Relaxed point defects in Ac2MgO4 (I4/mmm)

Each is one defect in a periodic cell, named by the atoms that it adds and removes. Nearby atoms may have rearranged, and its site needn't be the most stable one. Unless it was free, the lattice is the bulk crystal's, which may come from another functional.

Sr in place of one Ac atom (Ac17Mg9O36Sr, charge -1), relaxed in r2SCAN:
63
Lattice="-5.932 -5.932 -6.5715 -5.932 5.932 -6.5715 5.932 -5.932 -6.5715" pbc="T T T"
O -7.988 -3.872 -15.416
O -3.878 -3.869 -15.416
Ac -1.994 -5.935 -14.938
Ac -5.935 -1.996 -14.938
Ac -1.973 -1.975 -14.941
O -3.933 -5.931 -13.158
Mg -3.959 -3.957 -13.187
O -5.933 -3.934 -13.152
O -1.974 -7.912 -13.123
Mg -0.001 -7.911 -13.137
O -0.001 -5.932 -13.137
O -1.975 -3.954 -13.125
Mg -0.001 -3.954 -13.14
O -7.913 -1.974 -13.121
O -3.952 -1.973 -13.12
Mg -7.911 -0.001 -13.138
O -5.932 0 -13.132
Mg -3.953 0.001 -13.14
Mg 0 0 -13.125
Ac -5.928 -5.933 -11.416
Ac -1.996 -5.934 -11.357
Ac -5.93 -1.998 -11.36
Ac -1.968 -1.973 -11.336
O 0 -7.928 -10.86
O -3.967 -3.971 -10.871
O -0.002 -3.934 -10.859
O -7.937 0.001 -10.859
O -3.929 0.002 -10.858
O -0.002 0 -10.878
O -1.969 -5.929 -8.845
O 1.97 -5.934 -8.845
O -2.06 -2.063 -8.844
O 2.057 -2.057 -8.844
O -5.933 -1.971 -8.848
O -5.932 1.971 -8.847
Ac -3.96 -3.959 -8.371
Ac 3.956 -3.956 -8.37
Ac -0.001 -3.937 -8.366
Ac -3.937 0 -8.363
Sr -0.004 0 -8.357
Ac -3.959 3.958 -8.37
O -3.955 -5.933 -6.579
O 3.954 -5.933 -6.578
O -5.932 -3.955 -6.576
O 1.979 -3.958 -6.551
O -3.959 -1.982 -6.552
Mg -1.975 -1.975 -6.608
O -0.001 -2 -6.581
Mg 1.974 -1.974 -6.616
O -1.999 -0.001 -6.584
O -3.96 1.979 -6.552
Mg -1.975 1.973 -6.609
O -5.932 3.954 -6.576
O -1.98 -3.96 -6.549
Ac -3.962 -3.965 -4.763
Ac 3.961 -3.962 -4.764
Ac 0.004 -3.938 -4.786
Ac -3.937 -0.002 -4.786
Ac -3.962 3.962 -4.762
O -1.968 -1.963 -4.3
O 1.964 -1.964 -4.299
O -1.968 1.963 -4.3
O -0.002 0 -2.301

Sr in place of one Ac atom (Ac17Mg9O36Sr, charge +1), loosely relaxed in r2SCAN:
63
Lattice="-5.932 -5.932 -6.5715 -5.932 5.932 -6.5715 5.932 -5.932 -6.5715" pbc="T T T"
O -5.84 -5.912 -17.488
O -3.808 -7.97 -15.421
O -3.851 -3.897 -15.391
O -7.955 -3.613 -15.425
Sr -5.659 -5.928 -14.992
Ac -9.88 -1.96 -14.959
Ac -5.963 -1.983 -14.956
Ac -1.968 -2.019 -14.953
Ac -2.022 -5.97 -14.926
Mg -7.904 -3.946 -13.333
O -0.016 -9.903 -13.153
Mg -3.957 -3.963 -13.177
O -3.878 -5.935 -13.097
O -0.085 -5.937 -13.102
O -5.961 -4.056 -13.131
Mg -0.007 -3.961 -13.096
O -1.977 -3.884 -13.083
O -3.972 -1.994 -13.094
O 0.021 -2 -13.102
O -1.976 -0.078 -13.131
Mg -7.915 -0.009 -13.141
O -5.945 -0.009 -13.108
Mg -3.962 -0.023 -13.11
Mg 0.005 -0.022 -13.105
O -1.981 -7.96 -13.032
Mg -0.019 -7.924 -13.041
O -7.927 -2.001 -12.997
Ac -5.934 -2.027 -11.387
Ac -1.977 -1.948 -11.385
Ac -5.876 -5.958 -11.342
Ac -1.999 -5.904 -11.328
O 0.077 -7.935 -10.863
O -3.987 0.009 -10.883
O -7.955 0.107 -10.873
O -3.895 -3.887 -10.782
O -0.024 -3.9 -10.804
O -6.03 -1.972 -8.87
O -1.962 -6.031 -8.829
O -5.866 -5.913 -8.842
O 1.904 -5.914 -8.803
O -5.979 1.988 -8.833
O -1.941 -1.296 -8.562
Ac 3.954 -3.976 -8.358
Ac -4.223 -0.002 -8.405
Ac -4.054 -4.025 -8.291
Ac 0.093 -3.996 -8.289
O -1.941 -0.265 -7.423
O -1.991 -3.949 -6.695
O -3.951 -5.94 -6.585
O 1.992 -3.979 -6.562
O -3.964 -1.944 -6.589
O -3.923 1.817 -6.581
Mg -1.982 -2.03 -6.466
O -0.002 -2.008 -6.521
Mg 1.98 -1.988 -6.516
Ac 0.004 -3.977 -4.773
Ac -3.972 3.952 -4.778
Ac -3.983 -4.01 -4.734
Ac 3.953 -3.962 -4.723
Ac -4.002 -0.021 -4.696
O -1.996 -1.807 -4.381
O 1.916 -1.984 -4.29
O -1.986 1.651 -4.349
